Relaxed point defects in AlTaO4 (Pbcn)

Each is one defect in a periodic cell, named by the atoms that it adds and removes. Nearby atoms may have rearranged, and its site needn't be the most stable one. Unless it was free, the lattice is the bulk crystal's, which may come from another functional.

One O vacancy (Al16O63Ta16, charge +2), loosely relaxed in r2SCAN:
95
Lattice="0 0 -9.5181 8.9454 0 -4.7591 0 -11.2861 0" pbc="T T T"
Al 8.789 -10.719 -12.975
Ta 8.821 -7.395 -12.976
O 8.042 -9.155 -12.361
O 7.708 -3.523 -12.272
O 7.698 -6.183 -12.205
O 7.848 -0.703 -12.175
O 5.537 -10.622 -11.561
O 5.709 -7.762 -11.549
O 5.628 -4.995 -11.536
O 5.458 -2.121 -11.519
Ta 6.697 -9.386 -10.68
Al 2.21 -6.409 -10.69
Al 6.634 -6.349 -10.672
Ta 8.939 -3.756 -10.684
Ta 4.447 -3.741 -10.675
Al 4.482 -0.742 -10.723
O 3.434 -10.608 -9.907
O 7.918 -10.625 -9.891
O 3.171 -7.863 -9.879
O 7.723 -7.736 -9.935
O 3.258 -5.038 -9.881
O 7.723 -4.999 -9.868
O 3.442 -2.096 -9.907
O 7.941 -2.13 -9.872
O 5.516 -0.638 -9.168
O 5.502 -9.179 -9.147
O 1.175 -6.328 -9.139
O 5.636 -6.303 -9.137
O 1.226 -3.528 -9.127
O 5.682 -3.526 -9.121
O 1.037 -0.572 -9.113
Ta 8.93 -7.54 -8.352
Al 4.469 -10.571 -8.345
Ta 4.462 -7.553 -8.276
Al 2.216 -4.914 -8.332
Al 6.7 -4.891 -8.317
Ta 2.22 -1.893 -8.326
Ta 6.713 -1.883 -8.315
O 3.464 -9.195 -7.543
O 7.941 -9.163 -7.539
O 3.271 -6.291 -7.509
O 7.76 -6.287 -7.511
O 3.235 -3.537 -7.527
O 7.72 -3.522 -7.512
O 3.439 -0.653 -7.518
O 7.911 -0.622 -7.482
O 1.03 -10.645 -6.797
O 5.535 -10.64 -6.787
O 1.232 -7.792 -6.807
O 1.176 -5.031 -6.776
O 5.677 -5.002 -6.767
O 5.483 -2.121 -6.757
O 5.725 -7.754 -6.74
O 1.006 -2.119 -6.742
Ta 6.724 -9.396 -5.976
Al 2.234 -6.382 -5.955
Al 6.764 -6.349 -5.956
Ta 4.45 -3.757 -5.974
Al 4.478 -0.756 -5.972
Ta 2.239 -9.422 -5.947
Al 0.003 -0.769 -5.897
O 3.462 -10.655 -5.155
O 3.262 -7.766 -5.18
O 7.998 -10.559 -5.086
O 7.786 -7.743 -5.109
O 3.285 -5.023 -5.116
O 7.768 -4.984 -5.101
O 3.47 -2.118 -5.146
O 7.956 -2.084 -5.129
O 1.032 -9.176 -4.366
O 5.529 -9.156 -4.397
O 1.207 -6.312 -4.396
O 5.712 -6.245 -4.419
O 1.228 -3.542 -4.369
O 5.687 -3.519 -4.377
O 1.051 -0.639 -4.376
O 5.555 -0.643 -4.437
Ta 4.523 -7.48 -3.656
Al 0.005 -10.556 -3.565
Al 4.566 -10.592 -3.64
Al 2.239 -4.925 -3.56
Al 6.678 -4.851 -3.569
Ta 2.259 -1.909 -3.562
Ta 6.687 -1.944 -3.575
O 3.528 -9.207 -2.924
O 3.236 -3.542 -2.759
O 3.448 -0.611 -2.763
O 3.277 -6.349 -2.737
O 1.05 -10.614 -1.989
O 1.225 -7.826 -1.952
O 1.19 -5.029 -2.009
O 1.028 -2.094 -1.978
Ta 2.43 -9.395 -1.476
Ta 0.015 -3.734 -1.203
Al 0.03 -0.715 -1.176

One O vacancy (Al16O63Ta16), loosely relaxed in r2SCAN:
95
Lattice="0 0 -9.5181 8.9454 0 -4.7591 0 -11.2861 0" pbc="T T T"
Al 6.715 -4.912 -13.088
Ta 6.718 -1.893 -13.08
O 7.911 -9.153 -12.273
O 7.725 -6.31 -12.261
O 7.725 -3.533 -12.287
O 7.909 -0.631 -12.273
O 5.505 -10.646 -11.532
O 5.674 -7.757 -11.506
O 5.666 -4.999 -11.54
O 5.485 -2.111 -11.51
Ta 6.714 -9.4 -10.709
Al 6.701 -6.383 -10.71
Ta 4.472 -3.749 -10.709
Al 4.474 -0.737 -10.707
O 7.908 -10.651 -9.883
O 3.423 -10.641 -9.87
O 3.232 -7.781 -9.889
O 7.717 -7.759 -9.902
O 3.284 -5.009 -9.889
O 7.748 -5.002 -9.889
O 3.464 -2.111 -9.91
O 7.937 -2.111 -9.913
O 1.21 -6.283 -9.164
O 5.668 -6.288 -9.157
O 1.052 -0.624 -9.151
O 5.513 -0.645 -9.154
O 5.484 -9.176 -9.127
O 1.233 -3.531 -9.136
O 5.701 -3.533 -9.134
Al 4.477 -10.553 -8.326
Al 8.939 -10.562 -8.33
Al 0.022 -10.49 -8.339
Ta 0.025 -7.539 -8.344
Ta 4.474 -7.548 -8.329
Ta 8.943 -7.546 -8.33
Al 2.248 -4.908 -8.332
Al 6.71 -4.912 -8.333
Ta 2.238 -1.893 -8.33
Ta 6.711 -1.899 -8.33
O 3.47 -9.178 -7.519
O 7.932 -9.181 -7.539
O 3.282 -6.284 -7.504
O 7.754 -6.283 -7.509
O 3.251 -3.53 -7.526
O 7.724 -3.532 -7.53
O 7.906 -0.65 -7.499
O 3.436 -0.645 -7.502
O 1.041 -10.633 -6.773
O 5.517 -10.647 -6.773
O 1.239 -7.771 -6.783
O 5.708 -7.752 -6.754
O 1.197 -5.005 -6.781
O 5.676 -5 -6.776
O 1.012 -2.109 -6.756
O 5.486 -2.114 -6.753
Ta 6.71 -9.387 -5.951
Al 2.241 -6.378 -5.955
Al 6.724 -6.376 -5.956
Al 0.003 -0.731 -5.96
Al 4.479 -0.739 -5.95
Ta 2.247 -9.391 -5.944
Ta 0.002 -3.751 -5.95
Ta 4.479 -3.75 -5.948
Al 8.943 -0.733 -5.937
O 3.247 -7.758 -5.15
O 7.745 -7.767 -5.162
O 3.438 -10.647 -5.123
O 7.916 -10.627 -5.124
O 3.279 -5.005 -5.123
O 7.76 -5.003 -5.123
O 3.464 -2.112 -5.147
O 7.941 -2.111 -5.143
O 1.015 -9.183 -4.367
O 5.486 -9.174 -4.372
O 1.196 -6.298 -4.403
O 5.683 -6.288 -4.407
O 1.227 -3.535 -4.373
O 5.702 -3.535 -4.377
O 1.042 -0.647 -4.393
O 5.518 -0.647 -4.396
Al 4.485 -10.558 -3.574
Ta 4.485 -7.527 -3.576
Al 2.236 -4.918 -3.572
Ta 2.239 -1.9 -3.572
O 3.466 -9.17 -2.78
O 3.246 -3.534 -2.769
O 3.27 -6.296 -2.743
O 3.429 -0.639 -2.742
O 1.026 -10.641 -2.001
O 1.221 -7.777 -1.982
O 1.197 -5.006 -2.019
O 1.015 -2.108 -1.989
Ta 2.26 -9.411 -1.224
Al 2.236 -6.39 -1.19
Ta 0.007 -3.747 -1.194

One O vacancy (Al16O63Ta16, charge -1, atomic moments summing to 0.8 μB), loosely relaxed in r2SCAN:
95
Lattice="0 0 -9.5181 8.9454 0 -4.7591 0 -11.2861 0" pbc="T T T"
Ta 6.725 -1.885 -13.093
O 7.963 -9.181 -12.275
O 7.747 -6.282 -12.269
O 7.722 -3.528 -12.294
O 7.91 -0.646 -12.255
O 5.51 -10.648 -11.555
O 5.69 -7.756 -11.529
O 5.671 -4.996 -11.545
O 5.487 -2.112 -11.517
Ta 6.701 -9.378 -10.735
Al 6.688 -6.383 -10.717
Ta 4.477 -3.749 -10.718
Al 4.478 -0.728 -10.721
O 3.44 -10.646 -9.9
O 7.899 -10.63 -9.894
O 3.25 -7.745 -9.934
O 7.705 -7.745 -9.918
O 3.275 -4.993 -9.89
O 7.745 -4.992 -9.899
O 3.47 -2.11 -9.915
O 7.948 -2.095 -9.914
O 1.198 -6.281 -9.164
O 5.666 -6.289 -9.155
O 5.514 -0.649 -9.161
O 1.028 -9.162 -9.147
O 5.49 -9.181 -9.139
O 1.23 -3.531 -9.134
O 5.706 -3.531 -9.139
O 1.056 -0.646 -9.149
Al 0.088 -10.543 -8.258
Al 4.478 -10.547 -8.34
Al 8.943 -10.548 -8.338
Ta 4.461 -7.574 -8.318
Ta 0.01 -7.538 -8.323
Al 2.24 -4.92 -8.332
Al 6.711 -4.929 -8.337
Ta 2.243 -1.905 -8.331
Ta 6.722 -1.895 -8.346
O 3.484 -9.173 -7.559
O 7.926 -9.18 -7.521
O 3.27 -6.288 -7.512
O 7.758 -6.286 -7.508
O 3.254 -3.535 -7.54
O 7.722 -3.531 -7.537
O 3.424 -0.632 -7.512
O 7.908 -0.644 -7.502
O 5.526 -10.654 -6.784
O 1.202 -7.752 -6.759
O 1.197 -4.996 -6.779
O 5.677 -4.999 -6.78
O 1.018 -2.107 -6.754
O 5.484 -2.114 -6.765
O 5.714 -7.759 -6.746
Ta 2.154 -9.499 -6.014
Al 2.231 -6.403 -5.959
Al 6.721 -6.384 -5.96
Ta 4.479 -3.755 -5.952
Ta 0.002 -3.741 -5.955
Al 0.037 -0.684 -5.965
Al 4.48 -0.738 -5.963
Ta 6.723 -9.403 -5.945
O 3.428 -10.677 -5.154
O 3.233 -7.75 -5.151
O 3.471 -2.123 -5.163
O 7.941 -2.106 -5.153
O 7.931 -10.633 -5.094
O 7.722 -7.763 -5.141
O 3.274 -5 -5.138
O 7.755 -4.994 -5.13
O 0.972 -9.158 -4.373
O 5.482 -9.186 -4.38
O 1.189 -6.272 -4.408
O 5.673 -6.282 -4.408
O 1.227 -3.529 -4.376
O 5.702 -3.53 -4.377
O 5.518 -0.65 -4.406
O 1.039 -0.642 -4.388
Al 4.46 -10.556 -3.593
Ta 0.009 -7.562 -3.601
Ta 4.44 -7.554 -3.632
Al 2.238 -4.918 -3.582
Al 6.71 -4.916 -3.58
Ta 2.242 -1.895 -3.584
O 3.457 -9.183 -2.788
O 3.276 -6.278 -2.757
O 3.249 -3.531 -2.775
O 3.437 -0.649 -2.754
O 1.038 -10.638 -2.02
O 1.224 -7.749 -2
O 1.202 -4.992 -2.022
O 1.012 -2.108 -1.987
Ta 2.241 -9.377 -1.198
Al 2.241 -6.376 -1.205
Ta 0.004 -3.743 -1.204
Al 0.007 -0.716 -1.182

One O vacancy (Al32O127Ta32, charge +1, atomic moments summing to 0.4 μB), loosely relaxed in r2SCAN:
191
Lattice="-8.9454 0 -9.5181 -8.9454 0 9.5181 -8.9454 11.2861 0" pbc="T T T"
Al -9.03 0.655 -8.272
Ta -15.652 9.391 -8.326
O -9.917 2.124 -7.555
O -14.61 4.999 -7.503
O -14.646 7.762 -7.521
O -18.956 10.616 -7.471
O -7.916 0.646 -6.788
O -12.175 3.539 -6.757
O -12.229 6.298 -6.775
O -16.882 9.175 -6.751
Ta -11.183 1.906 -5.94
Al -15.65 4.908 -5.948
Al -11.189 4.931 -5.943
Ta -17.889 7.533 -5.95
Ta -13.421 7.548 -5.939
Al -17.893 10.535 -5.928
O -10.164 3.547 -5.164
O -5.512 0.64 -5.125
O -9.98 0.65 -5.131
O -14.626 3.531 -5.148
O -14.609 6.282 -5.117
O -10.138 6.3 -5.125
O -18.897 9.161 -5.137
O -14.428 9.177 -5.143
O -12.388 2.119 -4.379
O -7.935 2.116 -4.379
O -16.688 4.987 -4.388
O -12.209 5.033 -4.402
O -16.662 7.749 -4.37
O -12.186 7.766 -4.369
O -21.307 10.631 -4.411
O -16.846 10.645 -4.392
Al -13.369 0.705 -3.604
Al -8.945 0.736 -3.571
Al -4.469 0.729 -3.568
Ta -8.943 3.748 -3.567
Ta -13.389 3.79 -3.6
Al -15.659 6.368 -3.565
Al -11.162 6.402 -3.563
Ta -20.118 9.379 -3.562
Ta -15.656 9.386 -3.567
Ta -11.176 9.399 -3.564
O -14.404 2.095 -2.831
O -9.957 2.114 -2.771
O -5.476 2.11 -2.766
O -10.143 5.003 -2.75
O -19.116 7.749 -2.764
O -14.646 7.746 -2.767
O -10.162 7.768 -2.761
O -23.4 10.658 -2.75
O -19.083 4.994 -2.739
O -14.615 4.974 -2.737
O -18.928 10.642 -2.746
O -14.455 10.639 -2.744
O -12.379 0.649 -2.023
O -7.905 0.646 -2.016
O -3.424 0.641 -2.01
O -16.668 3.497 -1.97
O -12.204 3.53 -2.01
O -7.718 3.531 -1.994
O -16.697 6.273 -2.01
O -12.22 6.289 -2.02
O -7.75 6.289 -2.017
O -21.355 9.176 -1.996
O -16.879 9.171 -1.99
O -12.406 9.17 -1.99
Ta -15.557 1.889 -1.34
Ta -11.177 1.896 -1.189
Ta -6.707 1.892 -1.189
Al -20.118 4.916 -1.186
Al -15.667 4.892 -1.181
Al -11.183 4.91 -1.196
Al -6.709 4.913 -1.191
Ta -22.366 7.54 -1.197
Ta -17.885 7.538 -1.187
Ta -13.428 7.53 -1.197
Ta -8.94 7.545 -1.184
Al -13.417 10.547 -1.189
Al -22.361 10.55 -1.194
Al -17.888 10.55 -1.19
O -9.983 0.643 -0.367
O -5.507 0.644 -0.367
O -14.47 0.659 -0.364
O -19.081 3.527 -0.371
O -14.685 3.477 -0.376
O -10.173 3.53 -0.395
O -5.695 3.533 -0.39
O -19.088 6.291 -0.356
O -14.615 6.268 -0.368
O -10.142 6.288 -0.369
O -5.669 6.289 -0.364
O -23.383 9.182 -0.391
O -18.9 9.174 -0.387
O -14.424 9.167 -0.388
O -9.946 9.189 -0.378
O -0.994 0.691 -0.346
O -12.411 2.113 0.382
O -7.934 2.111 0.387
O -3.452 2.114 0.386
O -21.159 5 0.365
O -16.699 4.984 0.366
O -12.227 4.987 0.357
O -7.747 4.999 0.365
O -16.662 7.749 0.388
O -12.192 7.744 0.387
O -21.149 7.77 0.383
O -7.719 7.758 0.39
O -16.847 10.641 0.365
O -12.368 10.643 0.363
O -25.797 10.682 0.386
O -21.329 10.651 0.36
Al -13.423 0.733 1.187
Al -8.941 0.731 1.19
Al -4.466 0.735 1.186
Ta -13.413 3.738 1.198
Ta -8.942 3.746 1.189
Ta -4.474 3.749 1.184
Ta -17.939 3.815 1.232
Al -20.157 6.41 1.18
Al -15.649 6.375 1.189
Al -11.18 6.363 1.189
Al -6.707 6.379 1.192
Ta -20.127 9.402 1.189
Ta -15.65 9.387 1.19
Ta -11.199 9.359 1.181
O -14.442 2.103 1.986
O -9.955 2.111 1.992
O -5.477 2.115 1.989
O -19.105 5.043 2.024
O -14.616 4.993 2.008
O -10.144 4.99 2.013
O -10.17 7.743 1.992
O -19.123 7.766 1.99
O -14.644 7.751 1.993
O -23.404 10.643 2.016
O -18.928 10.648 2.017
O -14.451 10.642 2.008
O -12.38 0.645 2.741
O -7.9 0.645 2.746
O -3.42 0.654 2.738
O -16.663 3.513 2.725
O -16.701 6.277 2.739
O -12.224 6.28 2.743
O -7.744 6.28 2.747
O -12.197 3.526 2.766
O -7.713 3.527 2.768
O -21.352 9.178 2.766
O -16.878 9.178 2.767
O -12.411 9.166 2.763
Ta -15.654 1.886 3.572
Ta -11.18 1.886 3.565
Ta -6.701 1.893 3.567
Al -15.651 4.907 3.562
Al -11.183 4.91 3.569
Ta -17.889 7.548 3.564
Ta -13.418 7.535 3.572
Al -13.411 10.545 3.557
Al -22.359 10.552 3.569
Al -17.887 10.556 3.572
O -9.983 0.645 4.396
O -5.495 0.643 4.383
O -14.648 3.524 4.364
O -10.169 3.529 4.371
O -14.616 6.281 4.391
O -10.14 6.28 4.396
O -18.896 9.179 4.376
O -14.426 9.174 4.372
O -12.406 2.112 5.146
O -16.695 4.992 5.113
O -12.22 4.991 5.126
O -12.192 7.748 5.147
O -16.663 7.757 5.143
O -21.32 10.646 5.125
O -16.848 10.648 5.131
O -7.922 2.107 5.155
Ta -13.423 3.743 5.946
Ta -8.956 3.742 5.937
Al -15.656 6.374 5.943
Al -11.182 6.371 5.95
Ta -15.652 9.389 5.946
Al -8.949 0.732 5.951
O -9.956 2.113 6.75
O -14.645 7.754 6.748
O -14.614 4.997 6.771
O -18.927 10.652 6.788
O -7.908 0.655 7.521
O -12.178 3.529 7.535
O -12.221 6.286 7.506
O -16.869 9.185 7.533
Ta -11.187 1.904 8.323
Al -17.878 10.563 8.339

One Ta vacancy (Al16O64Ta15, charge -5), relaxed in r2SCAN:
95
Lattice="0 0 -9.5181 8.9454 0 -4.7591 0 -11.2861 0" pbc="T T T"
Al 6.713 -4.922 -13.033
O 7.834 -9.361 -12.285
O 7.681 -3.403 -12.334
O 7.905 -0.686 -12.268
O 7.879 -5.765 -11.954
O 5.486 -10.65 -11.534
O 5.769 -7.699 -11.496
O 5.617 -4.944 -11.509
O 5.485 -2.074 -11.528
Ta 8.827 -3.985 -10.88
Ta 6.773 -9.38 -10.813
Al 6.774 -6.338 -10.682
Ta 4.473 -3.672 -10.71
Al 8.913 -0.804 -10.707
Al 4.473 -0.706 -10.711
Ta 2.174 -9.38 -10.608
O 3.461 -10.65 -9.887
O 7.897 -10.679 -9.875
O 7.74 -7.76 -9.897
O 3.177 -7.699 -9.925
O 3.329 -4.944 -9.914
O 7.916 -2.187 -9.92
O 3.461 -2.074 -9.894
O 7.751 -4.974 -9.683
O 1.069 -5.766 -9.467
O 1.042 -0.686 -9.153
O 1.113 -9.361 -9.136
O 5.452 -9.153 -9.143
O 5.685 -6.277 -9.147
O 5.687 -3.539 -9.092
O 1.265 -3.402 -9.087
O 5.54 -0.679 -9.141
Ta 4.499 -7.577 -8.36
Al 2.234 -4.922 -8.389
Al 0.001 -10.515 -8.331
Al 4.533 -10.546 -8.333
Ta 6.771 -1.96 -8.323
Al 6.698 -4.912 -8.234
Ta 2.234 -1.855 -8.246
O 3.462 -9.196 -7.564
O 7.939 -9.205 -7.557
O 3.247 -6.303 -7.585
O 3.279 -3.52 -7.55
O 7.736 -6.315 -7.469
O 7.937 -0.684 -7.5
O 3.457 -0.604 -7.497
O 7.706 -3.54 -7.437
O 1.02 -10.726 -6.774
O 5.522 -10.62 -6.79
O 5.612 -7.732 -6.771
O 1.327 -4.99 -6.784
O 0.988 -2.169 -6.758
O 5.63 -5.014 -6.744
O 5.484 -2.086 -6.727
O 1.338 -7.818 -6.62
Ta 2.162 -9.353 -6.047
Al 2.271 -6.419 -5.999
Ta 4.473 -3.691 -5.951
Al 4.473 -0.648 -5.951
Ta 6.785 -9.353 -5.857
Al 6.675 -6.419 -5.905
O 7.609 -7.819 -5.284
O 3.317 -5.015 -5.16
O 3.462 -2.086 -5.177
O 7.926 -10.726 -5.129
O 3.424 -10.62 -5.114
O 3.334 -7.732 -5.132
O 7.62 -4.991 -5.119
O 7.959 -2.169 -5.146
O 1.241 -3.54 -4.466
O 1.211 -6.315 -4.434
O 5.668 -3.52 -4.354
O 1.01 -0.684 -4.404
O 5.49 -0.604 -4.406
O 1.008 -9.205 -4.346
O 5.484 -9.196 -4.339
O 5.7 -6.303 -4.318
Al 2.249 -4.912 -3.67
Ta 6.713 -1.855 -3.657
Al 0.001 -10.567 -3.572
Al 4.413 -10.546 -3.57
Ta 0.001 -7.567 -3.572
Ta 2.176 -1.961 -3.579
Ta 4.448 -7.577 -3.544
O 3.495 -9.154 -2.76
O 3.262 -6.278 -2.757
O 3.26 -3.539 -2.812
O 3.406 -0.678 -2.763
O 1.195 -4.974 -2.221
O 1.049 -10.68 -2.027
O 1.207 -7.76 -2.006
O 1.03 -2.186 -1.983
Al 2.173 -6.338 -1.221
Al 0.034 -0.804 -1.196
Ta 0.122 -3.986 -1.023

One Ta vacancy (Al16O64Ta15, charge -3, atomic moments summing to 1.6 μB), loosely relaxed in r2SCAN:
95
Lattice="0 0 -9.5181 8.9454 0 -4.7591 0 -11.2861 0" pbc="T T T"
O 7.821 -9.358 -12.278
O 7.721 -3.54 -12.29
O 7.917 -0.703 -12.269
O 7.723 -6.206 -12.218
O 5.495 -10.658 -11.536
O 5.741 -7.717 -11.501
O 5.643 -4.961 -11.533
O 5.485 -2.092 -11.515
Ta 6.769 -9.379 -10.803
Al 6.709 -6.383 -10.686
Ta 4.473 -3.728 -10.711
Al 4.473 -0.693 -10.711
Al 8.933 -0.728 -10.711
Ta 2.178 -9.38 -10.619
O 3.452 -10.658 -9.885
O 7.9 -10.669 -9.869
O 7.725 -7.755 -9.895
O 3.205 -7.717 -9.919
O 3.304 -4.962 -9.888
O 7.743 -4.99 -9.887
O 3.461 -2.092 -9.906
O 7.928 -2.116 -9.906
O 5.663 -6.26 -9.156
O 1.223 -6.205 -9.205
O 1.03 -0.703 -9.154
O 5.517 -0.652 -9.158
O 1.126 -9.358 -9.144
O 5.437 -9.14 -9.131
O 1.225 -3.541 -9.132
O 5.701 -3.521 -9.123
Al 0.001 -10.484 -8.331
Al 4.496 -10.526 -8.324
Ta 4.494 -7.573 -8.331
Al 2.241 -4.922 -8.326
Al 6.705 -4.916 -8.326
Ta 2.245 -1.888 -8.328
Ta 6.701 -1.885 -8.324
O 7.935 -9.199 -7.564
O 3.454 -9.181 -7.55
O 3.238 -6.283 -7.53
O 7.743 -6.276 -7.527
O 3.247 -3.534 -7.527
O 7.722 -3.533 -7.533
O 7.918 -0.67 -7.502
O 3.43 -0.647 -7.507
O 1.019 -10.692 -6.779
O 5.512 -10.632 -6.796
O 5.627 -7.713 -6.775
O 1.179 -4.993 -6.769
O 5.673 -4.981 -6.767
O 1.014 -2.127 -6.741
O 5.48 -2.101 -6.749
O 1.316 -7.804 -6.588
Ta 2.161 -9.336 -6.03
Al 2.227 -6.4 -5.957
Ta 0.002 -3.745 -5.955
Ta 4.473 -3.731 -5.952
Al 4.473 -0.65 -5.951
Ta 6.786 -9.336 -5.874
Al 6.72 -6.4 -5.946
O 7.631 -7.804 -5.314
O 3.467 -2.101 -5.155
O 7.933 -2.127 -5.163
O 7.927 -10.692 -5.124
O 3.434 -10.632 -5.106
O 3.319 -7.713 -5.128
O 3.273 -4.981 -5.136
O 7.767 -4.993 -5.135
O 5.492 -9.181 -4.353
O 1.204 -6.276 -4.376
O 5.709 -6.282 -4.373
O 1.225 -3.533 -4.371
O 5.699 -3.534 -4.376
O 1.029 -0.67 -4.402
O 5.517 -0.647 -4.396
O 1.012 -9.199 -4.339
Al 0.001 -10.554 -3.572
Al 4.45 -10.526 -3.579
Ta 0.001 -7.572 -3.572
Ta 4.453 -7.573 -3.572
Al 2.242 -4.916 -3.577
Al 6.706 -4.921 -3.578
Ta 2.246 -1.884 -3.579
Ta 6.701 -1.888 -3.576
O 3.51 -9.139 -2.772
O 3.246 -3.52 -2.78
O 3.284 -6.26 -2.747
O 3.43 -0.651 -2.745
O 1.047 -10.669 -2.035
O 1.222 -7.756 -2.008
O 1.204 -4.99 -2.017
O 1.018 -2.116 -1.997
Al 2.238 -6.382 -1.218
Ta 0 -3.745 -1.189
Al 0.013 -0.728 -1.192

One Ta vacancy (Al16O64Ta15, charge -1), loosely relaxed in r2SCAN:
95
Lattice="0 0 -9.5181 8.9454 0 -4.7591 0 -11.2861 0" pbc="T T T"
O 8.434 -7.167 -13.348
Ta 6.724 -1.875 -13.088
O 7.726 -6.274 -12.42
O 7.796 -9.407 -12.257
O 7.719 -3.536 -12.294
O 7.924 -0.703 -12.252
O 5.481 -10.693 -11.523
O 5.715 -7.763 -11.501
O 5.704 -5.012 -11.534
O 5.467 -2.149 -11.503
Ta 6.754 -9.422 -10.794
Al 6.731 -6.448 -10.732
Ta 4.493 -3.756 -10.728
Al 4.463 -0.729 -10.7
Al 8.943 -0.732 -10.697
Ta 2.171 -9.389 -10.624
O 3.439 -10.67 -9.881
O 7.743 -7.773 -9.903
O 3.19 -7.684 -9.88
O 3.223 -5.035 -9.875
O 7.765 -5.045 -9.944
O 3.463 -2.137 -9.901
O 7.941 -2.136 -9.914
O 7.899 -10.669 -9.831
O 5.677 -6.301 -9.166
O 1.02 -0.682 -9.151
O 1.121 -9.338 -9.146
O 5.439 -9.15 -9.101
O 1.254 -3.583 -9.115
O 5.704 -3.553 -9.146
O 5.511 -0.661 -9.14
Al 6.729 -4.932 -8.366
Al 0.012 -10.477 -8.319
Al 4.472 -10.54 -8.337
Ta 4.502 -7.586 -8.326
Ta 2.241 -1.851 -8.329
Ta 6.717 -1.901 -8.323
Al 2.396 -4.79 -8.242
O 3.232 -6.275 -7.558
O 7.743 -3.548 -7.552
O 3.488 -9.176 -7.521
O 7.946 -9.145 -7.466
O 7.757 -6.281 -7.517
O 3.317 -3.455 -7.517
O 7.906 -0.659 -7.491
O 3.443 -0.627 -7.494
O 1.027 -10.686 -6.763
O 5.538 -10.63 -6.763
O 1.206 -5.004 -6.842
O 5.67 -4.973 -6.809
O 1.031 -2.132 -6.752
O 5.736 -7.733 -6.724
O 5.502 -2.086 -6.738
O 1.309 -7.809 -6.593
Ta 2.155 -9.324 -6.011
Al 2.234 -6.408 -5.974
Al 6.696 -6.31 -5.966
Ta 0.009 -3.76 -5.984
Ta 6.706 -9.407 -5.92
Ta 4.508 -3.724 -5.922
Al 4.448 -0.687 -5.918
O 3.263 -4.971 -5.18
O 7.753 -4.95 -5.154
O 7.91 -10.654 -5.122
O 3.448 -10.624 -5.103
O 3.329 -7.723 -5.139
O 7.68 -7.613 -5.062
O 3.464 -2.107 -5.142
O 7.94 -2.123 -5.147
O 5.523 -9.185 -4.363
O 1.218 -6.265 -4.383
O 5.648 -6.232 -4.422
O 1.22 -3.542 -4.375
O 5.694 -3.519 -4.364
O 1.032 -0.664 -4.389
O 5.516 -0.646 -4.385
O 1.009 -9.188 -4.305
Al 0 -10.548 -3.551
Al 4.438 -10.538 -3.557
Ta 0.02 -7.552 -3.595
Ta 4.495 -7.579 -3.605
Al 2.246 -4.901 -3.606
Al 6.697 -4.892 -3.613
Ta 2.237 -1.884 -3.58
O 3.502 -9.132 -2.77
O 3.345 -6.225 -2.816
O 3.243 -3.541 -2.77
O 3.421 -0.665 -2.734
O 1.039 -10.666 -2.022
O 1.237 -7.704 -1.964
O 1.224 -5.042 -1.969
O 1.016 -2.119 -1.984
Al 2.381 -6.397 -1.345
Ta 0.029 -3.737 -1.201
Al 0.004 -0.724 -1.186

One Ta vacancy (Al16O64Ta15, charge +1), loosely relaxed in r2SCAN:
95
Lattice="0 0 -9.5181 8.9454 0 -4.7591 0 -11.2861 0" pbc="T T T"
O 8.276 -7.456 -13.193
O 7.831 -6.413 -12.503
O 7.808 -9.34 -12.26
O 7.714 -3.575 -12.299
O 7.905 -0.656 -12.258
O 5.499 -10.668 -11.526
O 5.802 -7.728 -11.519
O 5.728 -5.037 -11.528
O 5.474 -2.149 -11.513
Ta 6.707 -9.409 -10.721
Ta 4.499 -3.745 -10.727
Al 4.463 -0.739 -10.717
Al 8.936 -0.736 -10.704
Ta 2.158 -9.386 -10.623
Al 6.657 -6.412 -10.601
O 3.436 -10.664 -9.908
O 3.223 -7.685 -9.875
O 7.741 -7.749 -9.88
O 7.762 -5.051 -9.925
O 3.234 -5.029 -9.875
O 3.461 -2.143 -9.914
O 7.933 -2.131 -9.919
O 7.905 -10.641 -9.844
O 1.012 -0.668 -9.161
O 5.508 -0.66 -9.161
O 1.116 -9.323 -9.142
O 5.452 -9.156 -9.11
O 5.655 -6.292 -9.094
O 1.25 -3.58 -9.125
O 5.707 -3.549 -9.145
Al 4.438 -10.562 -8.371
Al 0.007 -10.496 -8.34
Ta 4.454 -7.582 -8.288
Al 6.73 -4.909 -8.333
Al 2.388 -4.775 -8.25
Ta 2.225 -1.855 -8.347
Ta 6.699 -1.896 -8.325
O 3.221 -6.268 -7.555
O 3.498 -9.179 -7.524
O 7.957 -9.138 -7.468
O 7.769 -6.286 -7.47
O 7.739 -3.538 -7.54
O 3.301 -3.448 -7.518
O 3.414 -0.628 -7.507
O 7.901 -0.645 -7.504
O 1.176 -5.013 -6.858
O 1.014 -10.676 -6.775
O 5.51 -10.693 -6.814
O 5.663 -4.966 -6.793
O 1.007 -2.129 -6.767
O 5.777 -7.752 -6.687
O 5.486 -2.084 -6.749
O 1.314 -7.809 -6.6
Ta 6.656 -9.487 -6.022
Ta 2.14 -9.345 -6.003
Al 2.214 -6.383 -5.979
Al 6.669 -6.277 -5.969
Ta 0 -3.747 -5.967
Al 8.938 -0.725 -5.954
Ta 4.486 -3.709 -5.932
Al 4.415 -0.708 -5.927
O 3.341 -7.703 -5.166
O 3.263 -4.97 -5.18
O 3.467 -10.607 -5.113
O 7.903 -10.635 -5.132
O 7.767 -4.973 -5.122
O 3.45 -2.104 -5.145
O 7.938 -2.122 -5.144
O 7.853 -7.556 -4.961
O 5.583 -9.167 -4.401
O 1.223 -6.264 -4.381
O 5.711 -6.257 -4.407
O 1.219 -3.536 -4.38
O 5.678 -3.505 -4.369
O 1.037 -0.656 -4.399
O 5.525 -0.645 -4.399
O 1.025 -9.176 -4.302
Al 0.018 -10.549 -3.556
Al 4.465 -10.54 -3.575
Ta 4.469 -7.59 -3.639
Ta 0.025 -7.532 -3.589
Al 2.251 -4.888 -3.608
Al 6.649 -4.862 -3.624
Ta 2.239 -1.878 -3.572
Ta 6.725 -1.875 -3.582
O 3.548 -9.113 -2.785
O 3.365 -6.228 -2.826
O 3.251 -3.537 -2.771
O 3.433 -0.65 -2.751
O 1.046 -10.663 -2.023
O 1.257 -7.699 -1.952
O 1.235 -5.041 -1.97
O 1.01 -2.118 -1.987
Al 2.415 -6.385 -1.348
Ta 0.038 -3.741 -1.208
